Relaxed structures: P63/mmc NbSe2(0001) on P-6m2 InSe(0001)

4 cells of NbSe2(0001) on 3 of InSe(0001), with [2-1-10] along [1-100]; the film is strained by +0.6% and +0.6% in the plane and −0.4% along its normal. The learned potential PET-MAD placed the film on the substrate, for up to three pairs of terminations. DFT then relaxed up to 6 Å on each side of the interface, with the rest of the substrate held and the rest of the film rigid, and the same atoms of each slab alone.

The interface (24 In, 8 Nb and 40 Se atoms), relaxed in r2SCAN+rVV10:
72
Lattice="0 6.9732 0 -6.039 -3.4866 0 0 0 57.6" pbc="T T F"
Se -6.034 -3.48 7.076
Se -4.021 0.007 7.076
Se -2.008 3.493 7.076
In -6.034 -1.156 8.348
In -2.008 -1.156 8.348
In -4.021 2.331 8.348
In -2.013 -1.162 11.137
In -4.026 2.324 11.137
In 0 2.324 11.137
Se -4.026 0 12.405
Se 0 0 12.405
Se -2.013 3.487 12.405
Se -4.026 -2.324 15.526
Se -2.013 1.162 15.526
Se 0 4.649 15.526
In -4.026 0 16.794
In 0 0 16.794
In -2.013 3.487 16.794
In -4.026 0 19.582
In 0 0 19.582
In -2.013 3.487 19.582
Se -4.026 -2.324 20.85
Se -2.013 1.162 20.85
Se 0 4.649 20.85
Se -4.026 0 23.972
Se 0 0 23.972
Se -2.013 3.487 23.972
In -2.013 -1.162 25.24
In -4.026 2.324 25.24
In 0 2.324 25.24
In -2.013 -1.162 28.028
In -4.026 2.324 28.028
In 0 2.324 28.028
Se -4.026 0 29.295
Se 0 0 29.295
Se -2.013 3.487 29.295
Se -4.026 -2.324 32.417
Se -2.013 1.162 32.417
Se 0 4.649 32.417
In -4.026 0 33.682
In 0 0 33.681
In -2.014 3.487 33.666
In -2.016 3.491 36.435
In -4.029 0 36.47
In -6.038 3.486 36.469
Se -2.014 1.182 37.71
Se -4.013 4.642 37.72
Se -0.018 4.639 37.718
Se -5.125 -1.672 41.05
Se -2.07 0.062 41.046
Se -2.08 3.558 40.955
Se -5.097 1.833 41.067
Nb -4.081 0.055 42.683
Nb -1.128 1.87 42.684
Nb -4.012 3.577 42.683
Nb -1.132 5.236 42.685
Se -5.115 -1.676 44.317
Se -2.068 0.073 44.327
Se -5.105 1.829 44.304
Se -2.08 3.559 44.393
Se -3.079 -1.663 47.352
Se -0.059 0.08 47.352
Se -3.079 1.823 47.352
Se -0.059 3.567 47.352
Nb -4.086 0.079 48.994
Nb -1.066 1.822 48.994
Nb -4.086 3.566 48.994
Nb -1.066 5.309 48.994
Se -3.081 -1.664 50.656
Se -0.061 0.079 50.656
Se -3.081 1.823 50.656
Se -0.061 3.566 50.656

The strained slab of P63/mmc NbSe2(0001) alone (8 Nb and 16 Se atoms), relaxed in r2SCAN+rVV10:
24
Lattice="0 6.9732 0 -6.039 -3.4866 0 0 0 23.04" pbc="T T F"
Se -5.104 -1.656 6.707
Se -2.085 0.087 6.707
Se -5.104 1.831 6.707
Se -2.085 3.574 6.707
Nb -4.102 0.081 8.372
Nb -1.082 1.824 8.372
Nb -4.102 3.567 8.372
Nb -1.082 5.311 8.372
Se -5.103 -1.655 10.019
Se -2.084 0.088 10.019
Se -5.103 1.832 10.019
Se -2.084 3.575 10.019
Se -3.087 -1.656 12.989
Se -0.068 0.087 12.989
Se -3.087 1.831 12.989
Se -0.068 3.574 12.989
Nb -4.094 0.086 14.631
Nb -1.075 1.83 14.631
Nb -4.094 3.573 14.631
Nb -1.075 5.316 14.631
Se -3.089 -1.657 16.293
Se -0.07 0.087 16.293
Se -3.089 1.83 16.293
Se -0.07 3.573 16.293
